Crystal record: Nb3W6TaMo2 (Immm)

This crystal was modelled from NbW2Mo (Immm; itself a constructed crystal) by replacing 33.3% of the Mo by Ta in an ordered pattern.

Structure relaxed by r2SCAN in our DFT code. Relaxed separately: the hybrid HSE06 (our DFT code), the machine-learned potential PET-OMat-S and the hybrid HISS (our DFT code).

Computing times, on virtual CPUs of a shared AMD EPYC server
Method | k-points | One run
r2SCAN (our DFT code) | 8×8×8 | 2.8 min on 1 CPU
SCAN+rVV10 (VASP) | 8×8×8 | not given
r2SCAN+SOC (our DFT code) | 8×8×8 | 2.6 min on 8 CPUs
HSE06 (our DFT code) | 8×8×8 | 84 s on 16 CPUs
HISS (our DFT code) | 8×8×8 | 96 s on 16 CPUs
PET-OMat-S | n/a | under 1 s on 1 CPU
One run is the wall time to compute the 12-atom cell from scratch, at fixed geometry with those k-points, plus any analysis of its bands, orbitals and charges, which differs between methods.

HSE06 tends to make a metal's bands too wide and its moments too large, so a GGA is often nearer to measurement. HISS tends to make a metal's bands too wide and its moments too large, so a GGA is often nearer to measurement. HISS is a doubly range-separated hybrid on PBE, with exact exchange only at middle range. The density of states is a broadened average over interpolated bands, and can be 20% or more from the value at the Fermi level itself.

The crystal is orthorhombic, Immm (No. 71), with a = 4.521 Å, b = 9.085 Å, c = 9.599 Å. Its sites are Nb 4i (0, 0, 0.330), 2a (0, 0, 0); Ta 2d (0, 1/2, 0); Mo 4j (1/2, 0, 0.167); W 8l (0, 0.252, 0.167), 4h (1/2, 0.247, 0).

Property | Method and value
Formation energy (eV/atom) | r2SCAN gives −0.076, HSE06 gives −0.081, PET-OMat-S gives −0.063
Volume per atom (Å³) | r2SCAN gives 16.42, HSE06 gives 16.29, PET-OMat-S gives 16.70, HISS gives 16.22
Bulk modulus (GPa) | r2SCAN gives 266, PET-OMat-S gives 248
Density of states within 0.4 eV of E_F (states/eV per atom) | r2SCAN gives 0.46, HSE06 gives 0.40, HISS gives 0.41
Shear modulus (GPa) | r2SCAN gives 114, PET-OMat-S gives 92
Debye temperature from elasticity (K) | r2SCAN gives 363, PET-OMat-S gives 328

It has no band gap in r2SCAN. It has none in HSE06 or HISS either.

At 0 K, PBEsol in our DFT code finds no imaginary vibration at the zone centre. Its r2SCAN energy of mixing from NbW2Mo and NbW2Ta in the Immm structure is −6 meV/atom.